Relaxed structures: I4/mmm In(101) on P6/mmm HfB2(10-11)

7 cells of In(101) on 5 of HfB2(10-11), with [12-1] along [10-1-2]; the film is strained by +3.0% and +0.5% in the plane and −2.8% along its normal. The learned potential PET-MAD placed the film on the substrate, for up to three pairs of terminations. DFT then relaxed up to 6 Å on each side of the interface, with the rest of the substrate held and the rest of the film rigid, and the same atoms of each slab alone.

The interface (B60Hf30In35), relaxed in r2SCAN+rVV10:
125
Lattice="0 8.8179 0 -7.8319 -4.4089 0 0 0 38.4" pbc="T T F"
B -7.83 -2.134 7.275
B -4.697 -2.134 7.275
B -6.264 2.275 7.275
B -3.131 2.275 7.275
B -1.565 6.684 7.275
Hf -7.831 0.425 7.532
Hf -4.698 0.425 7.532
Hf -1.565 0.425 7.532
Hf -6.265 4.834 7.532
Hf -3.132 4.834 7.532
B -6.264 -1.507 7.755
B -3.131 -1.507 7.755
B -7.83 2.902 7.755
B -4.697 2.902 7.755
B -1.565 2.902 7.755
B -6.266 -0.364 9.285
B -3.133 -0.364 9.285
B -4.699 4.045 9.285
B -1.566 4.045 9.285
B 0 8.454 9.285
Hf -4.7 -2.281 9.671
Hf -6.266 2.128 9.671
Hf -3.133 2.128 9.671
Hf -0.001 2.128 9.671
Hf -1.567 6.537 9.671
B -4.7 0.213 9.971
B -1.567 0.213 9.971
B -6.266 4.622 9.971
B -3.134 4.622 9.971
B -0.001 4.622 9.971
B -6.265 -3.082 11.421
B -4.699 1.327 11.421
B -1.566 1.327 11.421
B -3.132 5.736 11.421
B 0 5.736 11.421
Hf -6.266 -0.593 11.772
Hf -3.133 -0.593 11.772
Hf -4.699 3.816 11.772
Hf -1.566 3.816 11.772
Hf 0 8.225 11.772
B -4.699 -2.526 12.121
B -6.266 1.883 12.121
B -3.133 1.883 12.121
B 0 1.883 12.121
B -1.566 6.292 12.121
B -4.699 -1.413 13.546
B -6.266 2.996 13.546
B -3.133 2.996 13.546
B 0 2.996 13.546
B -1.566 7.405 13.546
Hf -6.264 -3.338 13.903
Hf -7.83 1.072 13.899
Hf -4.697 1.071 13.899
Hf -1.564 1.07 13.902
Hf -3.131 5.481 13.901
B -6.263 -0.843 14.247
B -3.129 -0.843 14.249
B -1.563 3.567 14.248
B -7.828 3.566 14.252
B -4.697 3.566 14.25
B -6.266 0.262 15.705
B -3.132 0.261 15.709
B 0 0.264 15.71
B -4.701 4.674 15.71
B -1.567 4.673 15.706
Hf -4.701 -1.651 16.026
Hf -7.831 -1.649 16.029
Hf -6.26 2.754 16.037
Hf -3.131 2.757 16.032
Hf -1.563 7.166 16.03
B -7.827 0.84 16.398
B -4.691 0.839 16.392
B -1.564 0.841 16.402
B -3.132 5.249 16.402
B -6.268 5.253 16.408
B -4.69 1.965 17.835
B -1.562 1.977 17.849
B -6.27 -2.443 17.876
B -7.827 1.955 17.866
B -3.134 6.367 17.857
Hf -3.139 0.037 18.185
Hf -0.009 0.042 18.187
Hf -6.259 0.056 18.172
Hf -4.712 4.46 18.192
Hf -1.563 4.469 18.18
B -7.824 -1.858 18.441
B -4.691 -1.879 18.415
B -6.269 2.532 18.435
B -3.138 2.552 18.443
B -1.558 6.933 18.417
In -1.752 1.557 20.475
In -5.129 1.91 20.495
In -4.638 -1.203 20.737
In -7.769 -0.473 20.778
In -3.166 4.366 20.815
In -6.439 5.015 20.816
In -1.431 7.208 20.762
In -0.149 5.814 23.315
In -6.884 -1.824 23.379
In -1.437 0.237 23.383
In -4.682 0.78 23.389
In -3.525 6.443 23.385
In -2.52 3.242 23.482
In -5.904 3.817 23.472
In -5.6 -2.997 26.056
In -3.362 -0.478 26.056
In -6.719 0.152 26.056
In -1.125 2.042 26.056
In -4.481 2.672 26.056
In -2.244 5.191 26.056
In -0.006 7.71 26.056
In -7.475 -3.599 28.611
In -5.237 -1.079 28.611
In -2.999 1.44 28.611
In -6.356 2.07 28.611
In -0.762 3.959 28.611
In -4.118 4.589 28.611
In -1.881 7.109 28.611
In -7.108 -1.691 31.263
In -1.513 0.199 31.263
In -4.87 0.829 31.263
In -2.632 3.348 31.263
In -5.989 3.978 31.263
In -0.395 5.867 31.263
In -3.751 6.497 31.263

The strained slab of I4/mmm In(101) alone (In35), relaxed in r2SCAN+rVV10:
35
Lattice="0 8.8179 0 -7.8319 -4.4089 0 0 0 24" pbc="T T F"
In -7.27 -3.314 6.745
In -5.033 -0.795 6.745
In -2.795 1.724 6.745
In -6.151 2.354 6.745
In -0.557 4.244 6.745
In -3.914 4.874 6.745
In -1.676 7.393 6.745
In -6.953 -1.552 9.384
In -1.359 0.338 9.384
In -4.716 0.968 9.384
In -2.478 3.487 9.384
In -5.834 4.117 9.384
In -0.24 6.006 9.384
In -3.597 6.636 9.384
In -5.467 -2.878 11.993
In -3.229 -0.358 11.993
In -6.586 0.272 11.993
In -0.992 2.161 11.993
In -4.348 2.791 11.993
In -7.705 3.421 11.993
In -2.111 5.31 11.993
In -7.342 -3.479 14.548
In -5.104 -0.96 14.548
In -2.866 1.559 14.548
In -6.223 2.189 14.548
In -0.629 4.079 14.548
In -3.985 4.709 14.548
In -1.748 7.228 14.548
In -6.975 -1.572 17.2
In -1.38 0.318 17.2
In -4.737 0.948 17.2
In -2.499 3.467 17.2
In -5.856 4.097 17.2
In -0.262 5.987 17.2
In -3.618 6.616 17.2
